Relaxed structures: Fm-3m NdN(100) on Fd-3m Ge(100)

5 cells of NdN(100) on 4 of Ge(100), with [031] along [011]; the film is strained by −1.6% and −1.6% in the plane and +1.1% along its normal. The learned potential PET-MAD placed the film on the substrate, for up to three pairs of terminations. DFT then relaxed up to 6 Å on each side of the interface, with the rest of the substrate held and the rest of the film rigid, and the same atoms of each slab alone.

The interface (64 Ge, 8 H, 45 N and 45 Nd atoms), relaxed in r2SCAN+rVV10:
162
Lattice="8.0016 0 0 0 8.0016 0 0 0 60.48" pbc="T T F"
H 1.194 2.016 7.182
H 2.812 2.007 7.187
H 5.195 2.016 7.182
H 6.813 2.007 7.187
H 1.194 6.016 7.182
H 2.812 6.008 7.187
H 5.195 6.016 7.182
H 6.813 6.008 7.187
Ge 0.005 2.009 8.127
Ge 4.006 2.009 8.127
Ge 0.005 6.01 8.127
Ge 4.006 6.01 8.127
Ge 0.003 0.008 9.504
Ge 4.004 0.008 9.504
Ge 0.003 4.009 9.504
Ge 4.004 4.009 9.504
Ge 2.004 0.005 10.913
Ge 6.004 0.005 10.913
Ge 2.004 4.005 10.913
Ge 6.004 4.005 10.913
Ge 2.001 2.005 12.334
Ge 6.002 2.005 12.334
Ge 2.001 6.005 12.334
Ge 6.002 6.005 12.334
Ge 0 2 13.751
Ge 4.001 2 13.751
Ge 0 6.001 13.751
Ge 4.001 6.001 13.751
Ge 0 0 15.165
Ge 4.001 0 15.165
Ge 0 4.001 15.165
Ge 4.001 4.001 15.165
Ge 2 0 16.58
Ge 6.001 0 16.58
Ge 2 4.001 16.58
Ge 6.001 4.001 16.58
Ge 2 2 17.994
Ge 6.001 2 17.994
Ge 2 6.001 17.994
Ge 6.001 6.001 17.994
Ge 0 2 19.409
Ge 4.001 2 19.409
Ge 0 6.001 19.409
Ge 4.001 6.001 19.409
Ge 0 0 20.823
Ge 4.001 0 20.823
Ge 0 4.001 20.823
Ge 4.001 4.001 20.823
Ge 2 0 22.238
Ge 6.001 0 22.238
Ge 2 4.001 22.238
Ge 6.001 4.001 22.238
Ge 2 2 23.652
Ge 6.001 2 23.652
Ge 2 6.001 23.652
Ge 6.001 6.001 23.652
Ge 4.003 1.998 25.042
Ge 0.001 6.006 25.04
Ge 0.003 2.013 25.138
Ge 3.998 5.99 25.135
Ge 4.002 0.056 26.516
Ge 3.978 3.924 26.543
Ge 0.032 4.084 26.543
Ge 7.999 7.946 26.517
Ge 6.002 0.011 27.949
Ge 6.008 3.997 27.945
Ge 2.002 7.997 27.945
Ge 2.008 4.003 28.041
Ge 5.336 6.006 29.235
Ge 1.262 1.956 29.256
Ge 6.648 2.004 29.267
Ge 2.705 6.045 29.295
Nd 5.963 3.976 32.026
Nd 7.584 0.796 32.079
Nd 2.773 2.388 32.104
Nd 1.158 5.573 32.098
Nd 4.343 7.173 32.084
N 6.777 6.378 32.243
N 5.138 1.58 32.261
N 0.358 3.197 32.27
N 3.571 4.767 32.27
N 1.958 7.986 32.279
N 7.562 0.784 34.642
N 1.167 5.588 34.645
N 4.368 7.177 34.643
Nd 5.17 1.585 34.656
N 2.76 2.377 34.65
Nd 0.355 3.183 34.663
N 5.966 3.983 34.65
Nd 3.573 4.781 34.663
Nd 6.76 6.378 34.651
Nd 1.963 7.982 34.669
Nd 7.565 0.781 37.256
N 5.165 1.581 37.256
Nd 2.764 2.381 37.256
N 0.364 3.182 37.256
Nd 5.965 3.982 37.256
N 3.564 4.782 37.256
Nd 1.164 5.582 37.256
N 6.765 6.382 37.256
Nd 4.364 7.183 37.256
N 1.964 7.983 37.256
N 7.565 0.781 39.857
Nd 5.165 1.581 39.857
N 2.764 2.381 39.857
Nd 0.364 3.182 39.857
N 5.965 3.982 39.857
Nd 3.564 4.782 39.857
N 1.164 5.582 39.857
Nd 6.765 6.382 39.857
N 4.364 7.183 39.857
Nd 1.964 7.983 39.857
Nd 7.565 0.781 42.457
N 5.165 1.581 42.457
Nd 2.764 2.381 42.457
N 0.364 3.182 42.457
Nd 5.965 3.982 42.457
N 3.564 4.782 42.457
Nd 1.164 5.582 42.457
N 6.765 6.382 42.457
Nd 4.364 7.183 42.457
N 1.964 7.983 42.457
N 7.565 0.781 45.058
Nd 5.165 1.581 45.058
N 2.764 2.381 45.058
Nd 0.364 3.182 45.058
N 5.965 3.982 45.058
Nd 3.564 4.782 45.058
N 1.164 5.582 45.058
Nd 6.765 6.382 45.058
N 4.364 7.183 45.058
Nd 1.964 7.983 45.058
Nd 7.565 0.781 47.659
N 5.165 1.581 47.659
Nd 2.764 2.381 47.659
N 0.364 3.182 47.659
Nd 5.965 3.982 47.659
N 3.564 4.782 47.659
Nd 1.164 5.582 47.659
N 6.765 6.382 47.659
Nd 4.364 7.183 47.659
N 1.964 7.983 47.659
Nd 5.166 1.579 50.346
Nd 0.365 3.179 50.346
Nd 3.565 4.779 50.346
Nd 6.766 6.38 50.346
Nd 1.965 7.98 50.346
N 7.569 0.784 50.461
N 2.768 2.384 50.461
N 5.969 3.985 50.461
N 1.168 5.585 50.461
N 4.369 7.185 50.461
N 5.171 1.579 52.846
N 0.37 3.179 52.846
N 3.571 4.779 52.846
N 6.771 6.38 52.846
N 1.971 7.98 52.846
Nd 7.568 0.78 52.984
Nd 2.767 2.381 52.984
Nd 5.968 3.981 52.984
Nd 1.167 5.581 52.984
Nd 4.367 7.182 52.984

The strained slab of Fm-3m NdN(100) alone (45 N and 45 Nd atoms), relaxed in r2SCAN+rVV10:
90
Lattice="8.0016 0 0 0 8.0016 0 0 0 34.56" pbc="T T F"
Nd 7.569 0.786 6.95
Nd 2.768 2.386 6.95
Nd 5.969 3.987 6.95
Nd 1.168 5.587 6.95
Nd 4.369 7.187 6.95
N 5.169 1.586 7.055
N 0.368 3.187 7.055
N 3.569 4.787 7.055
N 6.77 6.387 7.055
N 1.969 7.987 7.055
N 7.569 0.786 9.423
N 2.768 2.386 9.423
N 5.969 3.987 9.423
N 1.168 5.587 9.423
N 4.369 7.187 9.423
Nd 5.169 1.586 9.477
Nd 0.368 3.186 9.477
Nd 3.568 4.787 9.477
Nd 6.769 6.387 9.477
Nd 1.968 7.987 9.477
Nd 7.569 0.786 12.078
N 5.169 1.586 12.078
Nd 2.768 2.386 12.078
N 0.368 3.186 12.078
Nd 5.969 3.986 12.078
N 3.569 4.787 12.078
Nd 1.168 5.587 12.078
N 6.769 6.387 12.078
Nd 4.369 7.187 12.078
N 1.968 7.987 12.078
N 7.569 0.786 14.679
Nd 5.169 1.586 14.679
N 2.768 2.386 14.679
Nd 0.368 3.186 14.679
N 5.969 3.986 14.679
Nd 3.569 4.787 14.679
N 1.168 5.587 14.679
Nd 6.769 6.387 14.679
N 4.369 7.187 14.679
Nd 1.968 7.987 14.679
Nd 7.569 0.786 17.279
N 5.169 1.586 17.279
Nd 2.768 2.386 17.279
N 0.368 3.186 17.279
Nd 5.969 3.986 17.279
N 3.569 4.787 17.279
Nd 1.168 5.587 17.279
N 6.769 6.387 17.279
Nd 4.369 7.187 17.279
N 1.968 7.987 17.279
N 7.569 0.786 19.88
Nd 5.169 1.586 19.88
N 2.768 2.386 19.88
Nd 0.368 3.186 19.88
N 5.969 3.986 19.88
Nd 3.569 4.787 19.88
N 1.168 5.587 19.88
Nd 6.769 6.387 19.88
N 4.369 7.187 19.88
Nd 1.968 7.987 19.88
Nd 7.569 0.786 22.481
N 5.169 1.586 22.481
Nd 2.768 2.386 22.481
N 0.368 3.186 22.481
Nd 5.969 3.986 22.481
N 3.569 4.787 22.481
Nd 1.168 5.587 22.481
N 6.769 6.387 22.481
Nd 4.369 7.187 22.481
N 1.968 7.987 22.481
Nd 5.17 1.583 25.168
Nd 0.369 3.184 25.168
Nd 3.57 4.784 25.168
Nd 6.77 6.385 25.168
Nd 1.969 7.985 25.168
N 7.574 0.789 25.283
N 2.773 2.389 25.283
N 5.973 3.99 25.283
N 1.172 5.59 25.283
N 4.373 7.19 25.283
N 5.176 1.584 27.668
N 0.375 3.184 27.668
N 3.575 4.784 27.668
N 6.776 6.385 27.668
N 1.975 7.985 27.668
Nd 7.572 0.785 27.806
Nd 2.771 2.385 27.806
Nd 5.972 3.986 27.806
Nd 1.171 5.586 27.806
Nd 4.372 7.186 27.806
